Relaxed surfaces of TaTl3S4 (I-43m)

Miller indices refer to the conventional cell with roughly a = 7.7 Å. A slab's termination, or an adsorbate's site, needn't be the most stable one. Unless it was free, the lattice is the bulk crystal's, which may come from another functional.

A (110) slab (12 S, 3 Ta and 9 Tl atoms), relaxed in r2SCAN with the first 12 atoms held:
24
Lattice="6.709 0 0 -2.2363 6.3253 0 0 0 31.3336" pbc="T T F"
S 1.477 2.088 12.049
Tl 4.473 1.581 12.928
Tl 0 4.744 12.928
S 3.713 5.251 13.806
Ta 0 0 15.667
S 2.279 0 15.667
S -0.76 2.148 15.667
Tl 2.236 3.163 15.667
S 3.713 5.251 17.527
Tl 4.473 1.581 18.406
Tl 0 4.744 18.406
S 1.477 2.088 19.284
Tl 4.145 1.068 7.96
S 1.42 2.008 8.361
S 4.456 3.031 10.117
Ta 2.182 3.164 10.16
S 1.513 5.347 10.234
Tl -1.945 6.233 10.245
S 1.513 5.347 21.1
Tl -1.945 6.233 21.089
S 4.456 3.031 21.217
Ta 2.182 3.164 21.173
S 1.42 2.008 22.973
Tl 4.145 1.068 23.374

A (110) slab (12 S, 3 Ta and 9 Tl atoms), relaxed in r2SCAN with the first 11 atoms held:
24
Lattice="6.709 0 0 -2.2363 6.3253 0 0 0 30.4551" pbc="T T F"
S 1.477 2.088 12.049
Tl 4.473 1.581 12.928
Tl 0 4.744 12.928
S 3.713 5.251 13.806
Ta 0 0 15.667
S 2.279 0 15.667
S -0.76 2.148 15.667
Tl 2.236 3.163 15.667
S 3.713 5.251 17.527
Tl 4.473 1.581 18.406
Tl 0 4.744 18.406
Tl 4.077 0.852 7.816
Tl -0.556 4.128 7.816
S 1.194 1.688 8.308
S 4.361 2.895 9.888
S 1.276 5.077 9.888
Ta 2.066 2.922 10.032
Tl 4.324 6.115 10.758
S 1.601 2.264 19.154
S 4.796 3.468 20.694
S 1.671 5.678 20.694
Ta 2.516 3.559 20.85
Tl 0.397 0.561 21.439
S 1.899 2.686 22.804

A (100) slab (12 S, 3 Ta and 9 Tl atoms), relaxed in r2SCAN with the first 8 atoms held:
24
Lattice="7.7469 0 0 0 7.7469 0 0 0 25.278" pbc="T T F"
S 5.189 2.558 11.323
S 2.558 5.189 11.323
Tl 0 0 12.639
Tl 3.873 0 12.639
Tl 0 3.873 12.639
Ta 3.873 3.873 12.639
S 2.558 2.558 13.955
S 5.189 5.189 13.955
S 6.413 1.333 7.551
S 1.333 6.413 7.551
Ta 0 0 8.791
Tl 3.873 0 8.753
Tl 0 3.873 8.753
Tl 3.873 3.873 8.999
S 1.348 1.348 10.092
S 6.399 6.399 10.092
S 6.399 1.348 15.186
S 1.348 6.399 15.186
Tl 3.873 3.873 16.278
Ta 0 0 16.487
Tl 3.873 0 16.525
Tl 0 3.873 16.525
S 1.333 1.333 17.727
S 6.413 6.413 17.727

A (411) slab (24 S, 6 Ta and 18 Tl atoms), relaxed in r2SCAN with the first 21 atoms held:
48
Lattice="10.9557 0 0 -5.4779 11.6203 0 0 0 27.1306" pbc="T T F"
S 0 5.554 11.136
Tl -2.739 10.329 11.429
Tl 2.739 10.329 11.429
Ta 0 1.291 12.342
Tl 5.478 1.291 12.342
S 0 9.062 12.377
S 3.617 6.894 12.928
S 7.338 6.894 12.928
S 5.478 10.719 12.962
Tl 2.739 3.873 13.255
Tl 8.217 3.873 13.255
S 0 2.607 14.203
Tl 0 6.456 14.168
Ta 5.478 6.456 14.168
S 3.617 0.439 14.754
S 7.338 0.439 14.754
S 5.478 4.263 14.788
Tl -2.739 9.038 15.081
Tl 2.739 9.038 15.081
Tl 0 0 15.994
Ta 5.478 0 15.994
S 7.03 2.981 7.407
S 3.305 3.373 7.724
Tl 7.728 0.276 8.095
Ta 5.215 2.712 8.741
Tl 0.581 2.788 8.813
S 1.701 8.285 9.251
S 5.213 0.522 9.409
S -2.094 8.078 9.43
Tl 8.311 4.839 9.475
Tl 2.802 5.556 9.836
Ta -0.119 7.763 10.497
S 5.551 4.035 10.598
Tl 5.729 7.427 10.604
S 9.153 1.706 11.022
S 1.9 1.727 11.162
S 5.506 7.764 16.031
S -1.966 5.329 16.382
S -0.008 9.395 16.522
S 1.765 5.786 16.675
Tl 2.923 2.801 16.84
Tl 8.315 2.384 16.928
Tl 6.19 5.308 17.572
S 5.517 1.347 17.796
Ta -0.119 5.041 17.755
S 0.131 2.828 18.207
Tl 1.679 7.962 18.728
S -0.358 6.263 19.617

A (310) slab (20 S, 5 Ta and 15 Tl atoms), relaxed in r2SCAN with the first 14 atoms held:
40
Lattice="7.7469 0 0 -3.8734 12.2488 0 0 0 28.0272" pbc="T T F"
S 2.558 6.517 12.35
S 1.316 10.585 12.396
Tl 0 3.675 12.789
Tl 3.873 3.675 12.789
S 2.558 0.832 13.228
S -2.558 9.013 13.182
Tl 0 7.349 14.014
Ta 3.873 7.349 14.014
S 6.431 1.618 14.799
S 5.189 5.685 14.846
Tl 0 11.024 15.238
Tl 3.873 11.024 15.238
S 1.316 4.114 15.631
S 2.558 8.181 15.678
S -0.555 3.843 7.573
S 1.734 6.672 8.539
Tl 4.556 4.092 8.895
Tl 0.127 1.236 9.054
Ta 0.434 4.968 9.256
S -1.032 11.562 9.825
Tl 3.978 7.931 10.169
Tl -0.007 8.805 10.331
S 1.642 3.368 10.389
S -1.235 5.736 10.657
S 5.383 1.834 10.971
Ta 3.993 0.099 11.578
Tl 3.75 2.206 16.031
Ta -0.108 2.539 16.477
Tl 3.703 5.933 17.275
S -1.451 8.975 17.356
S 1.066 0.848 17.504
Tl 0.013 6.385 17.668
S 6.211 3.409 18.032
S 1.046 11.607 18.296
Tl 3.646 9.757 18.797
Ta -0.236 9.851 19.079
Tl 3.099 1.044 19.849
Tl 6.984 1.227 19.765
S 1.113 8.219 19.842
S -1.689 10.687 20.615
